Relaxed structures from a DFT study of these cases:
- tetrakis(dimethylamido)molybdenum adsorbed on amorphous Ta2O5 with 4.7 OH per nm²
- the reaction Mo(NMe2)4 → Mo(NMe2)3* + NMe2* (with one of the surface's OH2 pulled off it and onto the Mo in the product's settled form; Mo(NMe2)4 = tetrakis(dimethylamido)molybdenum) on amorphous Ta2O5 with 4.7 OH per nm²
- the reaction O-H* + Mo(NMe2)4 → O-Mo(NMe2)3* + HNMe2 (with further changes of bonds; Mo(NMe2)4 = tetrakis(dimethylamido)molybdenum) on amorphous Ta2O5 with 4.7 OH per nm²

They can include metastable forms and reference structures, such as a clean host or a free molecule. Learned potentials proposed many of the starting structures, and made any amorphous part.

A slab (C6H29MoN3O66Ta24), relaxed in r2SCAN+rVV10 with the first 49 atoms held:
129
Lattice="11.1278 0 0 -0.443 11.4116 0 0 0 35" pbc="T T F"
H 3.724 9.519 6
H 2.882 7.387 6.176
O 2.842 9.295 6.318
O 2.924 6.495 6.567
H 0.595 9.244 6.573
H 1.854 0.684 7.546
O 0.745 9.534 7.479
H 6.773 5.905 7.679
O 9.882 7.999 7.74
O 7.698 6.181 7.752
O 4.599 10.292 7.785
O 2.536 0.328 8.125
O 4.84 5.154 8.054
Ta 2.679 9.712 8.248
Ta 3.183 6.081 8.387
O 7.596 0.341 8.471
O 9.711 10.951 8.577
H 5.228 4.592 8.747
O 1.61 5.16 8.701
O 10.525 2.332 8.774
O 10.202 5.142 8.752
Ta 9.133 6.652 8.841
O 3.209 7.957 8.753
Ta 5.841 0.005 9.033
O 1.934 2.64 8.963
Ta 10.502 9.309 9.037
O 4.866 1.625 9.154
Ta 9.224 1.087 9.33
Ta 0.372 3.85 9.551
O 7.918 2.576 9.663
O 1.227 9.526 9.707
Ta 3.028 1.444 9.814
O 8.508 8.423 9.819
O 3.427 10.754 9.916
O -0.254 7.551 10.129
O 3.652 5.792 10.381
O 8.093 5.994 10.474
O 5.946 4.169 10.618
O 5.814 10.594 10.649
Ta 7.89 4.029 10.814
O 9.86 3.814 10.904
O 9.649 0.663 11.041
O 5.704 8.032 10.97
O 10.435 9.963 11.014
O 1.763 1.004 11.234
O 3.557 2.826 11.165
O 1.224 3.877 11.188
Ta 7.494 7.897 11.373
O 2.809 8.551 11.393
Ta 4.319 4.611 11.555
Ta 0.809 8.414 11.558
Ta 4.374 9.519 11.594
Ta -0.2 11.397 12.214
O 1.227 6.782 12.451
O 7.694 9.41 12.469
O 3.776 11.2 12.512
O -0.036 2.024 12.564
O 8.007 3.506 12.583
Ta 1.96 2.713 12.718
O 10.183 8.092 12.715
O 0.993 9.976 12.724
O 5.37 5.503 12.889
Ta 10.034 3.583 12.966
O 2.908 4.6 12.95
O 9.957 5.422 13.019
O 7.682 6.82 13.006
O 4.86 9.007 13.326
O 3.591 2.288 13.671
O 9.718 11.097 13.693
O 1.648 0.872 13.769
O 0.782 3.907 13.844
Ta 3.498 0.384 14.084
Ta 1.69 5.788 14.064
Ta 9.624 7.029 14.093
O 7.22 0.001 14.245
Ta 8.189 10.184 14.154
Ta 6.485 5.923 14.33
O 2.999 7.179 14.266
O 9.381 3.145 14.738
O 0.113 6.665 14.947
O 8.629 8.496 14.977
O 2.899 10.065 14.983
Ta 4.002 8.526 15.067
O 8.322 5.684 15.18
O 6.303 4.247 15.25
O 5.611 7.172 15.293
O 4.849 0.776 15.476
O 2.313 5.213 15.792
Ta 8.035 3.74 15.884
O 5.547 9.681 15.964
Ta 6.549 0.333 16.101
O 8.043 10.777 16.18
H 6.192 9.073 16.344
O 7.38 2.04 16.365
H 2.802 5.792 16.387
O 3.496 8.017 16.856
H 8.393 10.253 16.904
H 7.23 7.386 17.508
O 8.638 4.282 17.6
H 9.032 5.147 17.741
H 5.873 5.313 17.699
O 6.309 0.02 17.952
H 5.35 10.727 18.421
C 6.864 7.679 18.505
H 6.811 8.77 18.559
H 2.566 10.629 18.645
C 5.611 5.642 18.713
H 1.105 8.066 18.702
Mo 3.916 8.077 18.691
N 5.557 7.098 18.79
H 4.638 5.218 18.96
H 7.61 7.343 19.24
H 0.725 6.439 19.269
H 6.364 5.233 19.399
H 4.013 0.398 19.485
C 1.233 7.374 19.54
C 3.183 10.784 19.535
N 4.278 9.813 19.56
N 2.649 7.138 19.786
H 0.729 7.792 20.421
H 2.548 10.703 20.428
H 2.443 5.27 20.743
H 5.888 9.23 20.777
C 5.099 9.982 20.755
H 5.566 10.975 20.769
C 2.878 6.263 20.922
H 3.948 6.147 21.095
H 4.5 9.882 21.671
H 2.419 6.665 21.835

A slab (C8H36MoN4O66Ta24), relaxed in r2SCAN+rVV10 with the first 49 atoms held:
139
Lattice="11.1278 0 0 -0.443 11.4116 0 0 0 35" pbc="T T F"
H 3.724 9.519 6
H 2.882 7.387 6.176
O 2.842 9.295 6.318
O 2.924 6.495 6.567
H 0.595 9.244 6.573
H 1.854 0.684 7.546
O 0.745 9.534 7.479
H 6.773 5.905 7.679
O 9.882 7.999 7.74
O 7.698 6.181 7.752
O 4.599 10.291 7.785
O 2.536 0.328 8.125
O 4.84 5.154 8.054
Ta 2.679 9.712 8.248
Ta 3.183 6.081 8.387
O 7.596 0.341 8.471
O 9.711 10.951 8.577
H 5.228 4.593 8.747
O 1.61 5.16 8.701
O 10.525 2.332 8.774
O 10.202 5.142 8.752
Ta 9.133 6.652 8.841
O 3.209 7.957 8.753
Ta 5.841 0.005 9.033
O 1.934 2.64 8.963
Ta 10.502 9.309 9.037
O 4.866 1.625 9.154
Ta 9.224 1.087 9.33
Ta 0.371 3.85 9.551
O 7.918 2.576 9.663
O 1.227 9.525 9.707
Ta 3.028 1.444 9.814
O 8.508 8.423 9.819
O 3.427 10.754 9.916
O -0.254 7.551 10.129
O 3.652 5.793 10.381
O 8.093 5.995 10.474
O 5.946 4.169 10.618
O 5.814 10.594 10.649
Ta 7.89 4.029 10.814
O 9.86 3.814 10.904
O 9.649 0.663 11.041
O 5.704 8.032 10.97
O 10.435 9.963 11.014
O 1.763 1.004 11.234
O 3.557 2.826 11.165
O 1.224 3.877 11.188
Ta 7.494 7.897 11.373
O 2.809 8.551 11.393
Ta 4.33 4.615 11.55
Ta 0.81 8.437 11.541
Ta 4.373 9.519 11.6
Ta -0.222 11.399 12.231
O 1.233 6.763 12.413
O 7.687 9.397 12.49
O -0.031 2.026 12.558
O 8.009 3.505 12.586
O 3.758 11.165 12.55
Ta 1.968 2.693 12.701
O 10.202 8.093 12.706
O 0.989 9.978 12.729
O 5.367 5.546 12.872
Ta 10.045 3.583 12.965
O 2.933 4.568 12.96
O 9.968 5.42 12.982
O 7.706 6.816 12.998
O 4.833 8.973 13.346
O 3.587 2.243 13.673
O 9.656 11.117 13.687
O 1.613 0.857 13.788
O 0.799 3.91 13.845
Ta 1.709 5.797 13.989
Ta 3.447 0.351 14.113
Ta 9.639 7.014 14.064
O 3.074 7.096 14.234
Ta 8.172 10.141 14.185
Ta 6.487 5.96 14.314
O 6.636 11.231 14.307
O 9.405 3.165 14.742
O 0.133 6.642 14.896
O 8.674 8.48 14.983
O 2.889 10.006 15.006
Ta 4.006 8.488 15.073
O 6.262 4.301 15.238
O 8.324 5.674 15.155
O 5.685 7.257 15.286
O 4.727 0.76 15.578
Ta 7.996 3.747 15.834
O 2.293 5.329 15.85
Ta 6.465 0.314 16.114
O 7.302 2.04 16.167
O 5.345 9.647 16.213
O 7.955 10.725 16.208
H 1.73 4.771 16.393
H 6.043 9.057 16.524
H 2.935 6.802 16.583
O 3.319 7.695 16.797
H 1.044 8.393 16.879
H 8.437 10.348 16.947
H 5.068 6.111 17.245
H -0.134 7.131 17.264
H 4.273 4.547 17.455
O 8.541 4.194 17.597
C 0.408 7.999 17.667
H 8.836 5.079 17.831
H -0.339 8.765 17.928
H 4.32 9.658 17.936
H 5.223 1.875 17.983
C 4.779 5.368 17.982
N 6.481 0.178 18.09
H 5.692 4.956 18.44
H 7.099 9.847 18.571
C 5.765 1.278 18.722
N 1.18 7.641 18.84
O 4.033 9.406 18.826
N 3.939 5.959 19.008
C 6.74 10.766 19.041
Mo 3.123 7.744 19.054
H 6.459 1.952 19.244
H 5.029 0.888 19.436
H -0.178 6.16 19.48
H 7.602 11.297 19.47
H 3.08 4.118 19.58
C 0.307 7.075 19.854
H 6.073 10.464 19.854
C 3.62 4.967 20.023
H 10.631 7.777 20.125
H 4.535 4.563 20.482
H 3 5.394 20.811
H 0.861 6.819 20.755
N 3.149 8.003 20.976
H 1.422 9.193 21.042
H 4.953 6.978 21.277
C 2.303 8.976 21.643
C 4.326 7.715 21.776
H 2.851 9.916 21.797
H 4.921 8.626 21.931
H 1.983 8.616 22.631
H 4.047 7.334 22.768

A slab (C8H36MoN4O66Ta24), relaxed in r2SCAN+rVV10 with the first 49 atoms held:
139
Lattice="11.1278 0 0 -0.443 11.4116 0 0 0 35" pbc="T T F"
H 3.724 9.519 6
H 2.882 7.387 6.176
O 2.842 9.295 6.318
O 2.924 6.495 6.567
H 0.595 9.244 6.573
H 1.854 0.684 7.546
O 0.745 9.534 7.479
H 6.773 5.905 7.679
O 9.882 7.999 7.74
O 7.698 6.181 7.752
O 4.599 10.292 7.785
O 2.536 0.328 8.125
O 4.84 5.154 8.054
Ta 2.679 9.712 8.248
Ta 3.183 6.081 8.387
O 7.596 0.341 8.471
O 9.711 10.951 8.577
H 5.228 4.592 8.747
O 1.61 5.16 8.701
O 10.525 2.332 8.774
O 10.202 5.142 8.752
Ta 9.133 6.652 8.841
O 3.209 7.957 8.753
Ta 5.841 0.005 9.033
O 1.934 2.64 8.963
Ta 10.502 9.309 9.037
O 4.866 1.625 9.154
Ta 9.224 1.087 9.33
Ta 0.372 3.85 9.551
O 7.918 2.576 9.663
O 1.227 9.526 9.707
Ta 3.028 1.444 9.814
O 8.508 8.423 9.819
O 3.427 10.754 9.916
O -0.254 7.551 10.129
O 3.652 5.792 10.381
O 8.093 5.994 10.474
O 5.946 4.169 10.618
O 5.814 10.594 10.649
Ta 7.89 4.029 10.814
O 9.86 3.814 10.904
O 9.649 0.663 11.041
O 5.704 8.032 10.97
O 10.435 9.963 11.014
O 1.763 1.004 11.234
O 3.557 2.826 11.165
O 1.224 3.877 11.188
Ta 7.494 7.897 11.373
O 2.809 8.551 11.393
Ta 4.333 4.613 11.554
Ta 0.795 8.439 11.551
Ta 4.371 9.515 11.585
Ta 0.204 0.002 12.231
O 1.244 6.769 12.408
O -0.039 2.033 12.521
O 7.695 9.389 12.489
O 3.753 11.137 12.528
O 8.005 3.541 12.59
Ta 1.954 2.7 12.711
O 10.227 8.094 12.728
O 1.005 10.007 12.71
O 5.383 5.512 12.879
Ta 10.063 3.601 12.959
O 2.934 4.567 12.97
O 9.992 5.438 12.966
O 7.706 6.809 12.987
O 4.873 8.972 13.35
O 3.554 2.196 13.64
O 9.672 11.104 13.701
O 1.553 0.866 13.793
O 0.797 3.91 13.845
Ta 1.756 5.839 13.996
Ta 3.378 0.289 14.077
Ta 9.647 7 14.088
Ta 8.164 10.154 14.194
O 6.688 11.304 14.248
Ta 6.529 5.898 14.324
O 3.098 7.106 14.255
O 9.414 3.072 14.686
O 0.153 6.649 14.918
O 2.821 9.942 14.946
O 8.66 8.459 14.967
O 8.351 5.615 15.135
Ta 4.108 8.553 15.077
O 6.28 4.217 15.223
O 5.716 7.179 15.305
O 4.658 0.712 15.489
Ta 7.984 3.566 15.793
O 2.303 5.309 15.858
Ta 6.346 0.135 16.089
O 7.358 1.882 16.167
O 5.245 9.696 16.172
O 7.894 10.61 16.226
H 1.707 4.758 16.371
H 2.884 6.789 16.476
O 3.395 7.596 16.777
H 8.11 9.915 16.854
H 6.152 7.328 17.431
O 8.623 4.057 17.52
H 1.045 7.591 17.499
H 8.971 4.947 17.643
H 5.681 8.745 17.557
H 4.567 3.677 17.737
H 0.218 6.081 17.892
H 3.801 10.989 18
N 6.21 0.339 18.064
O 5.874 7.955 18.118
C 0.764 6.935 18.322
H 3.01 4.248 18.353
H 8.086 1.166 18.474
C 4.062 4.131 18.6
H 6.603 4.641 18.628
C 4.559 11.289 18.726
Mo 3.75 7.112 18.773
N 4.661 5.423 18.926
C 7.181 0.861 18.996
H 0.058 7.473 18.974
N 1.93 6.491 19.069
H 4.577 0.679 19.345
C 6.036 5.233 19.355
H 4.763 10.426 19.374
H 6.782 1.737 19.528
H 4.157 3.441 19.45
H 6.538 6.188 19.501
H 7.447 0.109 19.754
H 0.953 4.771 19.826
C 1.527 5.642 20.176
H 6.062 4.682 20.305
N 3.893 8.201 20.377
H 1.873 8.789 20.359
H 2.403 5.287 20.718
H 5.941 7.88 20.682
H 0.881 6.188 20.88
C 2.779 8.942 20.944
H 2.993 10.019 20.97
C 5.1 8.38 21.156
H 5.352 9.445 21.263
H 2.585 8.622 21.978
H 4.969 7.973 22.168

A slab (C8H36MoN4O66Ta24, net moment 2 μB), relaxed in r2SCAN+rVV10 with the first 49 atoms held:
139
Lattice="11.1278 0 0 -0.443 11.4116 0 0 0 35" pbc="T T F"
H 3.724 9.519 6
H 2.882 7.387 6.176
O 2.842 9.295 6.318
O 2.924 6.495 6.567
H 0.595 9.244 6.573
H 1.854 0.684 7.546
O 0.745 9.534 7.479
H 6.773 5.905 7.679
O 9.882 7.999 7.74
O 7.698 6.181 7.752
O 4.599 10.292 7.785
O 2.536 0.328 8.125
O 4.84 5.154 8.054
Ta 2.679 9.712 8.248
Ta 3.183 6.081 8.387
O 7.596 0.341 8.471
O 9.711 10.951 8.577
H 5.228 4.592 8.747
O 1.61 5.16 8.701
O 10.525 2.332 8.774
O 10.202 5.142 8.752
Ta 9.133 6.652 8.841
O 3.209 7.957 8.753
Ta 5.841 0.005 9.033
O 1.934 2.64 8.963
Ta 10.502 9.309 9.037
O 4.866 1.625 9.154
Ta 9.224 1.087 9.33
Ta 0.372 3.85 9.551
O 7.918 2.576 9.663
O 1.227 9.526 9.707
Ta 3.028 1.444 9.814
O 8.508 8.423 9.819
O 3.427 10.754 9.916
O -0.254 7.551 10.128
O 3.652 5.792 10.381
O 8.093 5.994 10.474
O 5.946 4.169 10.618
O 5.814 10.594 10.649
Ta 7.89 4.029 10.814
O 9.86 3.814 10.904
O 9.649 0.663 11.041
O 5.704 8.032 10.97
O 10.435 9.963 11.014
O 1.763 1.004 11.234
O 3.557 2.826 11.165
O 1.224 3.877 11.188
Ta 7.494 7.897 11.373
O 2.809 8.551 11.393
Ta 4.323 4.61 11.56
Ta 0.79 8.409 11.562
Ta 4.363 9.523 11.569
Ta -0.223 11.398 12.221
O -0.044 2.026 12.546
O 1.231 6.808 12.466
O 7.675 9.42 12.458
O 3.756 11.161 12.523
O 7.99 3.483 12.586
Ta 1.944 2.713 12.703
O 10.13 8.075 12.652
O 0.972 9.971 12.74
O 5.364 5.469 12.925
Ta 10 3.553 13.006
O 2.915 4.584 12.974
O 9.951 5.394 12.967
O 7.645 6.813 12.986
O 4.867 9.005 13.341
O 3.566 2.245 13.659
O 9.676 11.105 13.691
O 1.597 0.861 13.787
O 0.785 3.896 13.844
Ta 9.586 6.992 14.028
Ta 3.433 0.345 14.083
Ta 1.679 5.766 14.079
Ta 8.164 10.155 14.153
O 6.651 11.286 14.242
O 3.043 7.161 14.263
Ta 6.459 5.932 14.379
O 9.442 3.125 14.773
O 0.07 6.648 14.874
O 8.617 8.478 14.939
Ta 4.038 8.509 15.008
O 2.875 10.007 14.97
O 8.318 5.664 15.099
O 5.638 7.249 15.333
O 4.721 0.757 15.512
O 6.221 4.405 15.453
O 2.139 5.388 15.848
Ta 8.055 3.77 15.928
Ta 6.465 0.332 16.054
H 1.223 8.771 16.137
O 7.249 2.014 16.188
O 5.317 9.698 16.21
O 7.954 10.732 16.165
H 0.881 3.474 16.283
H 10.614 8.842 16.423
H 4.34 5.323 16.623
H 5.964 9.141 16.656
H 3.549 3.226 16.849
O 3.32 7.827 16.892
C 0.461 8.699 16.904
H 8.303 10.239 16.911
C 0.741 3.249 17.336
H 10.964 2.649 17.465
H 5.177 3.226 17.529
O 8.679 4.138 17.523
N 4.151 5.09 17.596
N 0.492 7.424 17.602
H 3.537 8.464 17.582
H 0.6 9.533 17.61
H 1.597 2.692 17.71
C 4.164 3.62 17.655
Mo 2.053 6.23 17.668
H 9.528 7.161 17.715
H 10.862 4.917 17.756
O 6.418 0.113 17.994
H 6.225 5.318 18
N 0.604 4.51 18.11
C 5.256 5.652 18.385
H 5.211 6.739 18.355
C 10.399 7.288 18.374
H 6.865 0.786 18.514
H 3.774 3.285 18.619
H 10.229 8.192 18.978
H 10.428 6.446 19.06
H 2.288 8.754 19.245
H 5.171 5.321 19.418
C 0.328 4.157 19.519
H 10.503 3.626 19.589
N 2.56 6.694 19.557
H 1.127 3.511 19.882
C 2.731 8.069 19.971
H 0.3 5.052 20.137
H 3.791 8.341 20.112
H 2.971 4.764 20.267
C 2.936 5.795 20.619
H 2.231 8.255 20.933
H 3.924 6.041 21.037
H 2.223 5.84 21.459

A slab (H12O66Ta24), relaxed in r2SCAN+rVV10 with the first 49 atoms held:
102
Lattice="11.1278 0 0 -0.443 11.4116 0 0 0 35" pbc="T T F"
H 3.724 9.519 6
H 2.882 7.387 6.176
O 2.842 9.295 6.318
O 2.924 6.495 6.567
H 0.595 9.244 6.573
H 1.854 0.684 7.546
O 0.745 9.534 7.479
H 6.773 5.905 7.679
O 9.882 7.999 7.74
O 7.698 6.181 7.752
O 4.599 10.292 7.785
O 2.536 0.328 8.125
O 4.84 5.154 8.054
Ta 2.679 9.712 8.248
Ta 3.183 6.081 8.387
O 7.596 0.341 8.471
O 9.711 10.951 8.577
H 5.228 4.592 8.747
O 1.61 5.16 8.701
O 10.525 2.332 8.774
O 10.202 5.142 8.752
Ta 9.133 6.652 8.841
O 3.209 7.957 8.753
Ta 5.841 0.005 9.033
O 1.934 2.64 8.963
Ta 10.502 9.309 9.037
O 4.866 1.625 9.154
Ta 9.224 1.087 9.33
Ta 0.372 3.85 9.551
O 7.918 2.576 9.663
O 1.227 9.526 9.707
Ta 3.028 1.444 9.814
O 8.508 8.423 9.819
O 3.427 10.754 9.916
O -0.254 7.551 10.128
O 3.652 5.792 10.381
O 8.093 5.994 10.474
O 5.946 4.169 10.618
O 5.814 10.594 10.649
Ta 7.89 4.029 10.814
O 9.86 3.814 10.904
O 9.649 0.663 11.041
O 5.704 8.032 10.97
O 10.435 9.963 11.014
O 1.763 1.004 11.234
O 3.557 2.826 11.165
O 1.224 3.877 11.188
Ta 7.494 7.897 11.373
O 2.809 8.551 11.393
Ta 4.32 4.612 11.556
Ta 0.807 8.413 11.56
Ta 4.372 9.524 11.597
Ta -0.205 11.4 12.211
O 1.238 6.789 12.466
O 7.694 9.406 12.469
O 3.755 11.199 12.503
O -0.044 2.027 12.556
O 8.003 3.5 12.582
Ta 1.955 2.71 12.714
O 10.186 8.087 12.71
O 0.994 9.979 12.72
O 5.369 5.514 12.886
Ta 10.026 3.578 12.971
O 2.911 4.593 12.955
O 9.96 5.416 13.004
O 7.685 6.818 13.002
O 4.862 9.042 13.346
O 3.571 2.272 13.662
O 9.712 11.096 13.691
O 1.618 0.869 13.768
O 0.779 3.906 13.845
Ta 3.459 0.359 14.078
Ta 1.694 5.774 14.069
Ta 9.631 7.015 14.085
Ta 8.202 10.162 14.16
O 6.739 11.367 14.227
Ta 6.482 5.939 14.33
O 3.028 7.167 14.254
O 9.37 3.143 14.741
O 0.115 6.651 14.941
O 8.654 8.489 14.968
O 2.89 10.045 14.967
Ta 4.006 8.505 15.069
O 8.322 5.67 15.165
O 6.279 4.267 15.251
O 5.631 7.217 15.273
O 4.807 0.784 15.458
O 2.308 5.249 15.8
Ta 8.006 3.739 15.874
Ta 6.513 0.318 16.037
O 5.429 9.733 16.103
O 8.032 10.771 16.15
O 7.332 2.029 16.315
H 2.723 5.842 16.439
O 3.418 7.929 16.835
H 5.807 9.254 16.848
H 8.345 10.233 16.881
O 8.565 4.233 17.61
H 3.274 8.474 17.61
H 9.048 5.036 17.82
O 6.437 0.028 17.959
H 6.86 0.655 18.551

A slab (C6H29MoN3O66Ta24, net moment 2 μB), relaxed in r2SCAN+rVV10 with the first 49 atoms held:
129
Lattice="11.1278 0 0 -0.443 11.4116 0 0 0 35" pbc="T T F"
H 3.724 9.519 6
H 2.882 7.387 6.176
O 2.842 9.295 6.318
O 2.924 6.495 6.567
H 0.595 9.244 6.573
H 1.854 0.684 7.546
O 0.745 9.534 7.479
H 6.773 5.905 7.679
O 9.882 7.999 7.74
O 7.698 6.181 7.752
O 4.599 10.292 7.785
O 2.536 0.328 8.125
O 4.84 5.154 8.054
Ta 2.679 9.712 8.248
Ta 3.183 6.081 8.387
O 7.596 0.341 8.471
O 9.711 10.951 8.577
H 5.228 4.592 8.747
O 1.61 5.16 8.701
O 10.525 2.332 8.774
O 10.202 5.142 8.752
Ta 9.133 6.652 8.841
O 3.209 7.957 8.753
Ta 5.841 0.005 9.033
O 1.934 2.64 8.963
Ta 10.502 9.309 9.037
O 4.866 1.625 9.154
Ta 9.224 1.087 9.33
Ta 0.372 3.85 9.551
O 7.918 2.576 9.663
O 1.227 9.526 9.707
Ta 3.028 1.444 9.814
O 8.508 8.423 9.819
O 3.427 10.754 9.916
O -0.254 7.551 10.128
O 3.652 5.792 10.381
O 8.093 5.994 10.474
O 5.946 4.169 10.618
O 5.814 10.594 10.649
Ta 7.89 4.029 10.814
O 9.86 3.814 10.904
O 9.649 0.663 11.041
O 5.704 8.032 10.97
O 10.435 9.963 11.014
O 1.763 1.004 11.234
O 3.557 2.826 11.165
O 1.224 3.877 11.188
Ta 7.494 7.897 11.373
O 2.809 8.551 11.393
Ta 4.334 4.613 11.558
Ta 0.792 8.422 11.558
Ta 4.364 9.53 11.564
Ta -0.227 11.404 12.225
O 1.223 6.787 12.448
O -0.052 2.026 12.548
O 7.694 9.419 12.456
O 3.758 11.178 12.506
O 7.991 3.495 12.586
Ta 1.943 2.706 12.699
O 10.175 8.081 12.695
O 0.981 9.983 12.727
O 5.373 5.477 12.92
Ta 10.002 3.559 13.01
O 2.92 4.586 12.964
O 9.974 5.406 12.987
O 7.664 6.824 12.993
O 4.867 9.029 13.329
O 3.563 2.255 13.65
O 9.68 11.105 13.697
O 1.597 0.868 13.779
O 0.789 3.898 13.834
Ta 1.708 5.77 14.026
Ta 3.44 0.354 14.072
Ta 9.619 6.989 14.062
O 3.05 7.164 14.208
Ta 8.171 10.146 14.159
O 6.653 11.264 14.246
Ta 6.455 5.948 14.39
O 9.429 3.144 14.769
O 0.109 6.642 14.944
O 8.637 8.473 14.948
O 2.857 10.016 14.938
Ta 4.022 8.518 14.99
O 8.32 5.675 15.103
O 5.638 7.291 15.311
O 4.726 0.755 15.495
O 6.216 4.425 15.462
O 2.232 5.333 15.809
Ta 8.027 3.772 15.932
Ta 6.462 0.324 16.057
H 0.559 3.482 16.118
O 7.255 2.003 16.175
O 5.271 9.699 16.223
O 7.941 10.708 16.171
H 10.698 9.016 16.472
H 5.913 9.138 16.673
O 3.167 7.858 16.782
H 1.301 9.18 16.765
H 8.294 10.218 16.917
C 0.661 3.316 17.185
C 0.353 8.942 17.239
H 1.672 2.963 17.389
Mo 1.762 6.305 17.404
H -0.062 2.561 17.506
O 8.66 4.145 17.522
H 9.425 7.254 17.49
H 3.422 8.419 17.522
H 10.593 4.849 17.636
N 0.359 7.614 17.847
N 0.413 4.581 17.921
O 6.417 0.109 17.992
H 0.142 9.703 18.004
C 10.142 7.323 18.322
H 6.851 0.789 18.515
H 3.167 3.976 18.51
H 4.66 4.812 18.917
N 2.936 6.02 18.937
H 10.084 6.4 18.892
H 9.801 8.132 18.983
C 3.589 4.747 19.155
H 4.601 7.292 19.28
C 0.305 4.283 19.368
H 10.533 3.692 19.554
H 2.994 8.017 19.575
H 1.181 3.719 19.681
C 3.582 7.099 19.65
H 0.269 5.205 19.944
H 3.497 4.417 20.2
H 3.665 6.858 20.718

A slab (C6H29MoN3O66Ta24, net moment 2 μB), relaxed in r2SCAN+rVV10 with the first 49 atoms held:
129
Lattice="11.1278 0 0 -0.443 11.4116 0 0 0 35" pbc="T T F"
H 3.724 9.519 6
H 2.882 7.387 6.176
O 2.842 9.295 6.318
O 2.924 6.495 6.567
H 0.595 9.244 6.573
H 1.854 0.684 7.546
O 0.745 9.534 7.479
H 6.773 5.905 7.679
O 9.882 7.999 7.74
O 7.698 6.181 7.752
O 4.599 10.292 7.785
O 2.536 0.328 8.125
O 4.84 5.154 8.054
Ta 2.679 9.712 8.248
Ta 3.183 6.081 8.387
O 7.596 0.341 8.471
O 9.711 10.951 8.577
H 5.228 4.592 8.747
O 1.61 5.16 8.701
O 10.525 2.332 8.774
O 10.202 5.142 8.752
Ta 9.133 6.652 8.841
O 3.209 7.957 8.753
Ta 5.841 0.005 9.033
O 1.934 2.64 8.963
Ta 10.502 9.309 9.037
O 4.866 1.625 9.154
Ta 9.224 1.087 9.33
Ta 0.372 3.85 9.551
O 7.918 2.576 9.663
O 1.227 9.526 9.707
Ta 3.028 1.444 9.814
O 8.508 8.423 9.819
O 3.427 10.754 9.916
O -0.254 7.551 10.128
O 3.652 5.792 10.381
O 8.093 5.994 10.474
O 5.946 4.169 10.618
O 5.814 10.594 10.649
Ta 7.89 4.029 10.814
O 9.86 3.814 10.904
O 9.649 0.663 11.041
O 5.704 8.032 10.97
O 10.435 9.963 11.014
O 1.763 1.004 11.234
O 3.557 2.826 11.165
O 1.224 3.877 11.188
Ta 7.494 7.897 11.373
O 2.809 8.551 11.393
Ta 4.331 4.613 11.559
Ta 0.793 8.422 11.558
Ta 4.364 9.527 11.566
Ta -0.227 11.405 12.223
O -0.051 2.028 12.543
O 1.227 6.791 12.453
O 7.693 9.418 12.456
O 3.754 11.171 12.51
O 7.995 3.507 12.591
Ta 1.946 2.704 12.7
O 10.177 8.083 12.694
O 0.983 9.985 12.725
O 5.374 5.482 12.914
Ta 10.008 3.561 13.011
O 2.919 4.585 12.966
O 9.998 5.407 12.996
O 7.675 6.822 12.988
O 4.865 9.021 13.33
O 3.562 2.243 13.65
O 9.678 11.108 13.695
O 1.589 0.866 13.781
O 0.795 3.887 13.845
Ta 1.692 5.763 14.033
Ta 3.429 0.341 14.075
Ta 9.624 6.995 14.066
O 3.043 7.153 14.224
Ta 8.17 10.15 14.157
O 6.653 11.27 14.241
Ta 6.464 5.947 14.378
O 9.437 3.135 14.768
O 8.639 8.478 14.947
O 2.848 10.003 14.948
O 0.111 6.659 14.956
Ta 4.016 8.512 14.991
O 8.328 5.671 15.095
O 5.653 7.291 15.297
O 4.716 0.744 15.495
O 6.217 4.429 15.457
O 2.222 5.315 15.807
Ta 8.028 3.766 15.919
Ta 6.455 0.323 16.052
O 7.244 2.004 16.168
O 5.284 9.695 16.21
O 7.938 10.714 16.169
H 1.126 3.281 16.39
H 5.947 9.126 16.62
O 3.273 7.802 16.805
H 8.283 10.228 16.921
H 10.002 8.239 17.126
H 10.747 4.745 17.388
H 4.733 5.72 17.376
H 0.973 9.639 17.4
C 0.96 3.251 17.464
O 8.667 4.14 17.505
Mo 1.906 6.24 17.469
H 3.595 8.321 17.55
H 0.219 2.483 17.702
H 10.008 6.561 17.653
N 0.475 4.575 17.925
C 10.35 7.561 17.918
O 6.411 0.111 17.988
H 1.901 3.025 17.966
N 0.666 7.643 18.071
C 1.054 9.027 18.308
H 6.837 0.798 18.508
C 4.614 5.686 18.458
H 2.076 9.099 18.681
H 5.042 4.739 18.81
N 3.211 5.769 18.834
H 5.204 6.502 18.903
H 9.846 7.848 18.852
H 0.404 9.467 19.075
C 0.017 4.472 19.326
H 10.28 3.809 19.383
H 10.863 5.458 19.694
H 0.829 4.077 19.932
C 3.014 5.637 20.26
H 1.991 5.883 20.537
H 3.24 4.619 20.611
H 3.682 6.322 20.802
